Relaxed structures: Mo(110) on Al2O3(11−20) (corundum structure)

The metal film is strained to fit the substrate, and the learned potential PET-MAD placed it. DFT then relaxed the substrate's upper half and the film's two nearest planes, with the rest of the film rigid.

The substrate's slab alone (32 Al and 48 O atoms), relaxed in r2SCAN+rVV10:
80
Lattice="-6.4652 5.094 0 -7.5065 -5.094 0 0 0 28.3281" pbc="T T F"
O -8.734 -0.003 5.5
O -1.748 -0.003 5.5
O -6.476 -1.809 5.753
O -10.989 1.808 5.753
O -4.003 1.808 5.753
O -5.955 3.285 5.753
Al -8.089 -1.332 6.388
Al -9.378 1.327 6.387
Al -2.392 1.327 6.387
Al -7.568 3.762 6.388
Al -6.262 -3.488 6.475
Al -11.724 -1.608 6.476
Al -4.738 -1.608 6.476
Al -5.741 1.606 6.475
O -8.024 -3.317 7.043
O -9.964 -1.778 7.046
O -2.978 -1.778 7.046
O -7.503 1.777 7.043
O -12.226 0 7.277
O -5.24 0 7.277
O -5.5 -2.547 7.971
O -4.98 2.546 7.971
O -7.736 -0.761 8.097
O -9.729 0.761 8.097
O -2.744 0.761 8.097
O -7.215 4.333 8.097
Al -8.445 -4.03 8.76
Al -9.541 -1.064 8.76
Al -2.555 -1.064 8.76
Al -6.073 -1.021 8.82
Al -11.392 1.021 8.821
Al -4.406 1.021 8.821
Al -7.925 1.064 8.76
Al -5.553 4.073 8.82
O -6.75 -4.314 9.521
O -11.235 -0.78 9.521
O -4.249 -0.781 9.521
O -6.23 0.78 9.521
O -8.993 -2.547 9.713
O -8.472 2.547 9.713
O -8.732 0 10.282
O -1.747 0 10.282
O -6.49 -1.76 10.479
O -10.975 1.76 10.479
O -3.99 1.76 10.479
O -5.969 3.334 10.479
Al -6.334 -3.57 11.158
Al -11.652 -1.524 11.157
Al -8.186 -1.483 11.224
Al -4.666 -1.524 11.157
Al -9.279 1.482 11.224
Al -5.813 1.524 11.158
Al -2.293 1.482 11.224
Al -7.666 3.611 11.224
O -7.997 -3.309 11.88
O -9.989 -1.786 11.88
O -3.003 -1.786 11.88
O -7.476 1.785 11.88
O -12.226 0 12.009
O -5.24 0 12.009
O -5.5 -2.548 12.713
O -4.979 2.546 12.713
O -7.764 -0.77 12.94
O -9.702 0.769 12.938
O -2.716 0.769 12.938
O -7.243 4.324 12.94
Al -6.001 -0.942 13.507
Al -11.463 0.94 13.506
Al -4.478 0.94 13.506
Al -5.481 4.152 13.507
Al -8.348 -3.88 13.594
Al -9.637 -1.217 13.595
Al -2.651 -1.217 13.595
Al -7.828 1.214 13.594
O -6.737 -4.359 14.23
O -11.248 -0.736 14.23
O -4.262 -0.736 14.23
O -6.217 0.734 14.23
O -8.993 -2.549 14.48
O -8.472 2.545 14.48

The strained film alone (40 Mo atoms), relaxed in r2SCAN+rVV10:
40
Lattice="-6.4652 5.094 0 -7.5065 -5.094 0 0 0 28.3281" pbc="T T F"
Mo -7.146 -4.497 16.818
Mo -8.981 -1.95 16.818
Mo -6.187 -1.95 16.818
Mo -3.393 -1.95 16.818
Mo -10.817 0.597 16.818
Mo -8.023 0.597 16.818
Mo -5.228 0.597 16.818
Mo -2.434 0.597 16.818
Mo -7.064 3.144 16.818
Mo -4.269 3.144 16.818
Mo -8.061 -3.224 18.918
Mo -5.267 -3.224 18.918
Mo -12.691 -0.677 18.918
Mo -9.897 -0.677 18.918
Mo -7.102 -0.677 18.918
Mo -4.308 -0.677 18.918
Mo -1.514 -0.677 18.918
Mo -8.938 1.87 18.918
Mo -6.143 1.87 18.918
Mo -3.349 1.87 18.918
Mo -7.143 -4.497 21.129
Mo -8.979 -1.95 21.129
Mo -6.184 -1.95 21.129
Mo -3.39 -1.95 21.129
Mo -10.814 0.597 21.129
Mo -8.02 0.597 21.129
Mo -5.226 0.597 21.129
Mo -2.431 0.597 21.129
Mo -7.061 3.144 21.129
Mo -4.267 3.144 21.129
Mo -8.061 -3.224 23.352
Mo -5.267 -3.224 23.352
Mo -12.691 -0.677 23.352
Mo -9.896 -0.677 23.352
Mo -7.102 -0.677 23.352
Mo -4.308 -0.677 23.352
Mo -1.513 -0.677 23.352
Mo -8.938 1.87 23.352
Mo -6.143 1.87 23.352
Mo -3.349 1.87 23.352
